Relaxed structures: Fm-3m ZrO2(111) on Fm-3m PbSe(100)

5 cells of ZrO2(111) on 3 of PbSe(100), with [1-21] along [001]; the film is strained by +2.6% and −1.2% in the plane and −0.5% along its normal. The learned potential PET-MAD placed the film on the substrate, for up to three pairs of terminations. DFT then relaxed up to 6 Å on each side of the interface, with the rest of the substrate held and the rest of the film rigid, and the same atoms of each slab alone.

The strained slab of Fm-3m ZrO2(111) alone (70 O and 35 Zr atoms), relaxed in r2SCAN+rVV10:
105
Lattice="4.3452 4.3452 0 -8.6904 4.3452 0 0 0 32" pbc="T T F"
O -1.802 2.394 6.516
O 1.674 3.263 6.516
O -7.885 4.132 6.517
O -4.409 5.001 6.517
O -0.933 5.87 6.517
Zr -3.882 2.922 7.297
Zr -0.406 3.792 7.297
Zr 3.07 4.661 7.297
Zr -6.489 5.53 7.297
Zr -3.013 6.399 7.297
O 0.214 1.803 8.021
O -5.869 3.541 8.021
O -2.393 4.41 8.021
O 1.083 5.279 8.021
O -5 7.018 8.021
O -3.888 2.915 9.427
O -0.412 3.784 9.427
O 3.064 4.653 9.427
O -6.495 5.522 9.427
O -3.019 6.391 9.427
Zr 0.175 1.763 10.159
Zr -5.909 3.501 10.159
Zr -2.433 4.37 10.159
Zr 1.044 5.239 10.159
Zr -5.04 6.977 10.159
O -1.854 2.342 10.883
O 1.622 3.211 10.883
O -7.938 4.08 10.883
O -4.462 4.949 10.883
O -0.985 5.818 10.883
O 0.135 1.725 12.355
O -5.948 3.463 12.355
O -2.472 4.332 12.355
O 1.004 5.201 12.355
O -5.079 6.939 12.355
Zr -1.886 2.311 13.082
Zr 1.59 3.18 13.082
Zr -7.969 4.049 13.082
Zr -4.493 4.918 13.082
Zr -1.017 5.787 13.082
O -3.907 2.896 13.81
O -0.43 3.765 13.81
O 3.046 4.634 13.81
O -6.514 5.503 13.81
O -3.037 6.372 13.81
O -1.892 2.304 15.275
O 1.584 3.173 15.275
O -7.976 4.042 15.275
O -4.499 4.911 15.275
O -1.023 5.78 15.275
Zr -3.914 2.89 16.002
Zr -0.437 3.759 16.002
Zr 3.039 4.628 16.002
Zr -6.521 5.497 16.002
Zr -3.045 6.367 16.002
O 0.149 1.737 16.729
O -5.934 3.475 16.729
O -2.458 4.344 16.729
O 1.018 5.213 16.729
O -5.065 6.951 16.729
O -3.92 2.883 18.194
O -0.444 3.752 18.194
O 3.032 4.622 18.194
O -6.527 5.49 18.194
O -3.051 6.36 18.194
Zr 0.142 1.732 18.921
Zr -5.941 3.47 18.921
Zr -2.465 4.339 18.921
Zr 1.011 5.208 18.921
Zr -5.072 6.946 18.921
O -1.879 2.317 19.648
O 1.597 3.186 19.648
O -7.962 4.055 19.648
O -4.486 4.924 19.648
O -1.01 5.793 19.648
O 0.115 1.702 21.116
O -5.969 3.44 21.116
O -2.492 4.309 21.116
O 0.984 5.178 21.116
O -5.1 6.916 21.116
Zr -1.917 2.282 21.836
Zr 1.559 3.151 21.836
Zr -8 4.02 21.836
Zr -4.524 4.889 21.836
Zr -1.048 5.758 21.836
O -3.936 2.865 22.573
O -0.46 3.734 22.573
O 3.016 4.603 22.573
O -6.543 5.472 22.573
O -3.067 6.341 22.573
O -1.957 2.236 23.979
O 1.519 3.105 23.979
O -4.564 4.843 23.979
O -1.088 5.712 23.979
O -3.695 8.319 23.979
Zr -3.938 2.864 24.708
Zr -0.461 3.733 24.708
Zr 3.015 4.602 24.708
Zr -6.545 5.471 24.708
Zr -3.069 6.34 24.708
O 0.063 1.646 25.497
O -6.02 3.384 25.497
O -2.544 4.253 25.497
O 0.932 5.122 25.497
O -5.151 6.86 25.497
